Relaxed surfaces of Pd13Ca2Si2Mg (I4mm)

Miller indices refer to the conventional cell with roughly a = 4.0 Å, c = 36.5 Å. A slab's termination, or an adsorbate's site, needn't be the most stable one. Unless it was free, the lattice is the bulk crystal's, which may come from another functional.

A (001) slab (4 Ca, 2 Mg, 26 Pd and 4 Si atoms), relaxed in r2SCAN with the first 16 atoms held:
36
Lattice="5.6441 0 0 0 5.6441 0 0 0 30.9908" pbc="T T F"
Mg 2.822 0 12.234
Mg 0 2.822 12.234
Pd 0 0 12.312
Pd 2.822 2.822 12.312
Pd 1.411 1.411 14.215
Pd 4.233 1.411 14.215
Pd 1.411 4.233 14.215
Pd 4.233 4.233 14.215
Pd 2.822 0 16.296
Pd 0 2.822 16.296
Ca 0 0 16.369
Ca 2.822 2.822 16.369
Pd 1.411 1.411 18.498
Pd 4.233 1.411 18.498
Pd 1.411 4.233 18.498
Pd 4.233 4.233 18.498
Pd 3.827 1.005 7.637
Pd 1.005 1.817 7.637
Pd 4.639 3.827 7.637
Pd 1.817 4.639 7.637
Si 0 0 8.891
Si 2.822 2.822 8.891
Pd 1.477 1.345 10.307
Pd 4.299 1.477 10.307
Pd 1.345 4.167 10.307
Pd 4.167 4.299 10.307
Si 2.822 0 19.866
Si 0 2.822 19.866
Pd 1.411 1.411 21.302
Pd 4.233 1.411 21.302
Pd 1.411 4.233 21.302
Pd 4.233 4.233 21.302
Pd 2.822 0 23.23
Pd 0 2.822 23.23
Ca 0 0 23.6
Ca 2.822 2.822 23.6

A (001) slab (4 Ca, 2 Mg, 26 Pd and 4 Si atoms), relaxed in r2SCAN with the first 16 atoms held:
36
Lattice="5.6441 0 0 0 5.6441 0 0 0 30.9961" pbc="T T F"
Pd 1.411 1.411 12.501
Pd 4.233 1.411 12.501
Pd 1.411 4.233 12.501
Pd 4.233 4.233 12.501
Mg 2.822 0 14.418
Mg 0 2.822 14.418
Pd 0 0 14.497
Pd 2.822 2.822 14.497
Pd 1.411 1.411 16.399
Pd 4.233 1.411 16.399
Pd 1.411 4.233 16.399
Pd 4.233 4.233 16.399
Pd 2.822 0 18.481
Pd 0 2.822 18.481
Ca 0 0 18.553
Ca 2.822 2.822 18.553
Ca 2.822 0 7.386
Ca 0 2.822 7.386
Pd 0 0 7.761
Pd 2.822 2.822 7.761
Pd 1.411 1.411 9.695
Pd 4.233 1.411 9.695
Pd 1.411 4.233 9.695
Pd 4.233 4.233 9.695
Si 0 0 11.127
Si 2.822 2.822 11.127
Pd 4.282 1.362 20.694
Pd 1.46 1.46 20.694
Pd 4.184 4.184 20.694
Pd 1.362 4.282 20.694
Si 2.822 0 22.111
Si 0 2.822 22.111
Pd 1.01 1.01 23.374
Pd 3.832 1.813 23.374
Pd 1.813 3.832 23.374
Pd 4.635 4.635 23.374

A (1 1 10) slab (10 Ca, 5 Mg, 65 Pd and 10 Si atoms), relaxed in r2SCAN with the first 18 atoms held:
90
Lattice="5.6441 0 0 0 22.9932 0 0 0 24.4976" pbc="T T F"
Pd 1.411 8.666 11.966
Pd 4.233 8.666 11.966
Mg 0 11.046 12.029
Pd 1.411 22.535 12.023
Pd 4.233 22.535 12.023
Pd 2.822 11.108 12.077
Pd 1.411 13.476 12.131
Pd 4.233 13.476 12.131
Ca 0 2.129 12.247
Pd 2.822 2.128 12.246
Si 0 6.687 12.215
Ca 0 16.043 12.339
Pd 2.822 15.986 12.294
Si 0 20.565 12.279
Pd 1.411 4.719 12.473
Pd 4.233 4.719 12.473
Pd 1.411 18.59 12.531
Pd 4.233 18.59 12.531
Ca 0 5.597 7.545
Pd 1.438 2.934 7.64
Pd 4.206 2.934 7.64
Pd 1.432 12.046 7.562
Pd 4.212 12.046 7.562
Mg 0 14.45 7.638
Ca 0 19.547 7.598
Pd 2.822 14.494 7.675
Pd 1.414 16.897 7.737
Pd 4.23 16.897 7.737
Pd 2.822 5.715 7.876
Si 0 10.152 7.9
Pd 2.822 19.577 7.921
Si 0 1.052 7.986
Pd 1.442 8.231 7.995
Pd 4.203 8.231 7.995
Pd 1.443 22.12 8.071
Pd 4.201 22.12 8.071
Pd 1.431 10.373 9.787
Pd 4.213 10.373 9.787
Pd 0 12.81 9.838
Mg 2.822 12.791 9.823
Pd 1.436 1.278 9.868
Pd 4.208 1.278 9.868
Pd 0 3.892 9.939
Pd 1.406 15.201 9.917
Pd 4.239 15.201 9.917
Ca 2.822 3.891 10.038
Si 2.822 8.385 9.993
Pd 0 17.785 9.996
Ca 2.822 17.778 10.093
Si 2.822 22.276 10.067
Pd 1.384 6.447 10.207
Pd 4.26 6.447 10.207
Pd 1.387 20.324 10.267
Pd 4.258 20.324 10.267
Pd 1.414 6.945 14.181
Pd 4.23 6.945 14.181
Mg 2.822 9.336 14.258
Pd 0 9.382 14.298
Pd 1.385 20.81 14.287
Pd 4.259 20.81 14.287
Si 2.822 4.972 14.435
Pd 1.381 11.776 14.385
Pd 4.263 11.776 14.385
Ca 2.822 0.37 14.459
Si 2.822 18.864 14.494
Pd 0 0.369 14.553
Pd 1.437 2.987 14.631
Pd 4.207 2.987 14.631
Pd 0 14.231 14.63
Ca 2.822 14.303 14.551
Pd 1.436 16.873 14.694
Pd 4.209 16.873 14.694
Pd 1.419 5.178 16.403
Pd 4.225 5.178 16.403
Mg 0 7.602 16.424
Si 0 3.219 16.503
Pd 2.822 7.625 16.485
Pd 1.442 10.027 16.522
Pd 4.202 10.027 16.522
Pd 1.44 19.019 16.491
Pd 4.204 19.019 16.491
Si 0 17.1 16.579
Pd 2.822 21.54 16.617
Pd 2.822 12.486 16.681
Pd 1.435 1.329 16.854
Pd 4.209 1.329 16.854
Pd 1.437 15.214 16.923
Pd 4.208 15.214 16.923
Ca 0 21.651 16.946
Ca 0 12.594 17.123

A (118) slab (10 Ca, 5 Mg, 65 Pd and 10 Si atoms), relaxed in r2SCAN with the first 35 atoms held:
90
Lattice="5.6441 0 0 2.8221 21.3778 0 0 0 26.5494" pbc="T T F"
Pd 2.822 17.193 11.412
Pd 4.233 19.809 11.377
Pd 7.055 19.809 11.377
Pd 4.233 14.681 11.512
Pd 7.055 14.681 11.512
Ca 5.644 17.255 11.451
Pd 2.822 12.32 11.705
Mg 5.644 12.254 11.664
Pd 1.411 9.88 11.85
Pd 4.233 9.88 11.85
Si 5.644 7.937 12.303
Pd 2.822 3.407 12.809
Ca 5.644 3.407 12.81
Pd 1.411 6.007 12.765
Pd 4.233 6.007 12.765
Pd 1.411 0.812 12.857
Pd 4.233 0.812 12.857
Si 2.822 20.257 13.317
Pd 5.644 15.703 13.809
Ca 2.822 15.765 13.848
Pd 4.233 18.319 13.774
Pd 7.055 18.319 13.774
Pd 4.233 13.191 13.908
Pd 7.055 13.191 13.908
Mg 2.822 10.764 14.061
Pd 5.644 10.83 14.102
Pd 1.411 8.39 14.246
Pd 4.233 8.39 14.246
Si 2.822 6.447 14.7
Ca 2.822 1.917 15.206
Pd 5.644 1.916 15.206
Pd 1.411 4.517 15.161
Pd 4.233 4.517 15.161
Pd 4.233 20.699 15.254
Pd 7.055 20.699 15.254
Ca 5.644 6.278 7.76
Si 5.644 10.673 7.847
Pd 1.464 8.902 8.008
Pd 4.18 8.902 8.008
Pd 1.445 3.69 8.138
Pd 4.199 3.69 8.138
Pd 2.822 6.389 8.105
Si 5.644 1.872 8.684
Ca 2.822 18.769 8.81
Pd 4.267 21.352 8.981
Pd 7.022 21.352 8.981
Pd 5.644 18.82 9.097
Pd 4.24 16.197 9.183
Pd 7.048 16.197 9.183
Mg 2.822 13.804 9.299
Pd 5.644 13.796 9.317
Pd 4.202 11.409 9.465
Pd 7.086 11.409 9.465
Si 2.822 9.396 9.954
Pd 5.644 4.894 10.334
Ca 2.822 4.896 10.445
Pd 1.386 7.456 10.361
Pd 4.258 7.456 10.361
Pd 1.432 2.302 10.537
Pd 4.212 2.302 10.537
Si 2.822 0.355 10.944
Si 5.644 18.778 15.693
Pd 4.255 16.828 16.102
Pd 7.033 16.828 16.102
Ca 5.644 14.269 16.224
Pd 4.204 11.749 16.325
Pd 7.084 11.749 16.325
Pd 2.822 14.211 16.318
Mg 5.644 9.313 16.442
Pd 2.822 9.368 16.468
Pd 1.397 6.922 16.586
Pd 4.247 6.922 16.586
Si 5.644 4.903 17.072
Pd 2.822 0.29 17.516
Pd 1.435 2.982 17.512
Pd 4.209 2.982 17.512
Pd 4.263 19.148 17.655
Pd 7.025 19.148 17.655
Ca 5.644 0.398 17.817
Si 2.822 17.25 17.957
Pd 5.644 12.693 18.538
Pd 4.261 15.417 18.5
Pd 7.027 15.417 18.5
Pd 1.375 10.229 18.626
Pd 4.269 10.229 18.626
Mg 2.822 7.859 18.723
Pd 5.644 7.846 18.837
Pd 1.422 5.453 18.874
Pd 4.223 5.453 18.874
Ca 2.822 12.849 18.97

A (116) slab (8 Ca, 4 Mg, 52 Pd and 8 Si atoms), relaxed in r2SCAN with the first 30 atoms held:
72
Lattice="5.6441 0 0 0 20.0315 0 0 0 24.7834" pbc="T T F"
Pd 2.822 18.349 10.634
Ca 0 18.415 10.664
Pd 1.411 8.597 10.757
Pd 4.233 8.597 10.757
Pd 1.411 15.866 11.033
Pd 4.233 15.866 11.033
Pd 0 6.021 11.112
Ca 2.822 6.022 11.113
Pd 1.411 3.45 11.47
Pd 4.233 3.45 11.47
Mg 0 13.475 11.474
Pd 2.822 13.546 11.507
Pd 1.411 11.14 11.943
Pd 4.233 11.14 11.943
Si 2.822 1.587 12.158
Si 0 9.265 12.625
Pd 1.411 19.749 12.843
Pd 4.233 19.749 12.843
Pd 0 17.156 13.191
Ca 2.822 17.222 13.222
Pd 1.411 7.404 13.314
Pd 4.233 7.404 13.314
Pd 1.411 14.674 13.59
Pd 4.233 14.674 13.59
Ca 0 4.829 13.67
Pd 2.822 4.828 13.67
Pd 1.411 2.258 14.028
Pd 4.233 2.258 14.028
Mg 2.822 12.282 14.032
Pd 0 12.353 14.065
Pd 1.402 2.119 7.863
Pd 4.242 2.119 7.863
Si 0 11.486 7.856
Ca 2.822 19.561 7.895
Pd 0 19.68 8.13
Pd 1.465 9.751 8.241
Pd 4.179 9.751 8.241
Ca 0 7.147 8.319
Pd 1.397 17.096 8.54
Pd 4.248 17.096 8.54
Pd 2.822 7.272 8.629
Pd 0 14.741 8.946
Mg 2.822 14.744 8.935
Pd 1.44 4.674 8.966
Pd 4.204 4.674 8.966
Pd 1.438 12.399 9.388
Pd 4.206 12.399 9.388
Si 0 2.809 9.631
Si 2.822 10.482 10.102
Pd 1.428 0.893 10.297
Pd 4.216 0.893 10.297
Pd 1.421 9.95 14.451
Pd 4.224 9.95 14.451
Si 0 0.357 14.677
Si 2.822 8.023 15.167
Pd 1.382 18.467 15.385
Pd 4.263 18.467 15.385
Pd 2.822 15.909 15.704
Pd 1.382 6.174 15.829
Pd 4.262 6.174 15.829
Pd 1.455 13.456 16.078
Pd 4.189 13.456 16.078
Ca 0 16 16.15
Pd 0 3.572 16.151
Pd 1.357 1.084 16.534
Pd 4.287 1.084 16.534
Ca 2.822 3.692 16.467
Mg 0 11.118 16.481
Pd 2.822 11.125 16.593
Pd 1.399 8.762 16.902
Pd 4.245 8.762 16.902
Si 2.822 19.381 16.919
